Relaxed surfaces of PdZr2 (I4/mmm)

Miller indices refer to the conventional cell with roughly a = 3.3 Å, c = 11.0 Å. A slab's termination, or an adsorbate's site, needn't be the most stable one. Unless it was free, the lattice is the bulk crystal's, which may come from another functional.

A (001) slab (6 Pd and 12 Zr atoms), relaxed in r2SCAN:
18
Lattice="4.7136 0 0 0 4.7136 0 0 0 31.2164" pbc="T T F"
Pd 0 0 7.828
Zr 2.357 0 9.194
Zr 0 2.357 9.195
Zr 0 0 11.225
Zr 2.357 2.357 11.209
Pd 2.357 0 12.905
Pd 0 2.357 12.906
Zr 0 0 14.59
Zr 2.357 2.357 14.602
Zr 2.357 0 16.615
Zr 0 2.357 16.627
Pd 0 0 18.311
Pd 2.357 2.357 18.311
Zr 2.357 0 20.008
Zr 0 2.357 19.991
Zr 0 0 22.021
Zr 2.357 2.357 22.022
Pd 0 2.357 23.389

A (001) slab (3 Pd and 6 Zr atoms), relaxed in r2SCAN with the first 3 atoms held:
9
Lattice="3.333 0 0 0 3.333 0 0 0 29.5253" pbc="T T F"
Pd 1.667 1.667 12.905
Zr 0 0 14.597
Zr 1.667 1.667 16.62
Pd 0 0 7.768
Zr 1.667 1.667 9.161
Zr 0 0 11.21
Pd 0 0 18.323
Zr 1.667 1.667 20.004
Zr 0 0 21.976

A (103) slab (6 Pd and 12 Zr atoms), relaxed in r2SCAN:
18
Lattice="3.333 0 0 -1.6665 7.3631 0 0 0 27.3847" pbc="T T F"
Zr -0.001 5.152 7.534
Zr -0.003 0.456 7.591
Pd 1.665 2.827 7.835
Pd 1.665 0.533 9.829
Zr -0.001 2.935 10
Zr 1.665 5.571 10.08
Zr 0 0.688 12.389
Pd 0 5.677 12.443
Zr 1.666 3.307 12.594
Zr 1.667 5.777 14.791
Pd 0 3.407 14.942
Zr 1.666 1.033 14.996
Zr 1.668 3.513 17.305
Zr 0.001 6.149 17.385
Pd 0.001 1.188 17.556
Pd 1.668 6.257 19.55
Zr 1.67 1.265 19.793
Zr 0.001 3.932 19.851

A (110) slab (7 Pd and 14 Zr atoms), relaxed in r2SCAN:
21
Lattice="4.7136 0 0 -2.3568 5.4055 0 0 0 29.1409" pbc="T T F"
Pd 0 0 7.607
Zr 2.357 1.614 7.594
Zr 0 3.792 7.594
Pd 2.357 0 9.817
Zr 0 1.71 9.844
Zr 2.357 3.696 9.844
Pd 0 0 12.193
Zr 2.357 1.691 12.226
Zr 0 3.714 12.226
Pd 2.357 0 14.57
Zr 0 1.685 14.57
Zr 2.357 3.721 14.57
Pd 0 0 16.948
Zr 2.357 1.691 16.915
Zr 0 3.714 16.915
Pd 2.357 0 19.324
Zr 0 1.71 19.297
Zr 2.357 3.696 19.297
Pd 0 0 21.534
Zr 2.357 1.614 21.547
Zr 0 3.792 21.547

A (107) slab (10 Pd and 20 Zr atoms), relaxed in r2SCAN:
30
Lattice="3.333 0 0 -1.6665 12.8571 0 0 0 28.7466" pbc="T T F"
Zr 0.001 2.999 7.693
Pd 0.001 10.782 8.268
Zr 1.668 5.366 8.573
Zr 0.001 0.04 8.9
Pd 0.001 7.441 9.641
Zr 1.668 9.697 10.141
Zr 1.668 2.357 10.164
Pd 0.001 4.608 10.704
Zr 0.001 12.088 11.356
Zr 1.667 6.755 11.734
Pd 0.001 1.421 12.311
Zr 0.001 9.168 12.785
Zr 1.667 3.749 13.118
Pd 1.667 11.37 13.725
Zr 0 6.118 14.279
Zr 1.666 0.709 14.468
Pd 1.666 8.314 15.022
Zr 0 3.078 15.629
Zr -0.001 10.516 15.962
Pd 1.666 5.405 16.436
Zr 0 0.072 17.013
Zr -0.001 7.596 17.391
Pd 1.665 2.218 18.042
Zr -0.001 4.47 18.583
Zr 1.665 9.987 18.605
Pd -0.001 12.243 19.105
Zr 1.665 6.787 19.847
Zr -0.002 1.46 20.173
Pd -0.001 8.902 20.479
Zr 1.665 3.828 21.054
